Relaxed structures from a DFT study of gaseous PtO(OH); name: hydroxooxoplatinum

They can include metastable forms and fragments. An ion may have rearranged or come apart. Learned potentials proposed many of the starting structures.

The neutral form of PtO(OH) (1 H, 2 O and 1 Pt atoms, doublet), relaxed in ωB97X-D3(BJ):
4
pbc="F F F"
Pt 0.177 0.471 -0.482
O -0.279 0.962 -2.05
O 0.432 -0.622 0.985
H -0.33 -0.811 1.547

The cation of PtO(OH) (1 H, 2 O and 1 Pt atoms, charge +1, singlet), relaxed in ωB97X-D3(BJ):
4
pbc="F F F"
Pt -0.023 -0.181 0.684
O -0.435 -0.305 2.27
O 0.238 0.1 -1.01
H 0.22 0.386 -1.943

The anion of PtO(OH) (1 H, 2 O and 1 Pt atoms, charge -1, triplet), relaxed in ωB97X-D3(BJ):
4
pbc="F F F"
Pt 0.043 0.297 -0.59
O -0.108 1.527 -1.859
O 0.217 -1.077 0.813
H -0.152 -0.746 1.636
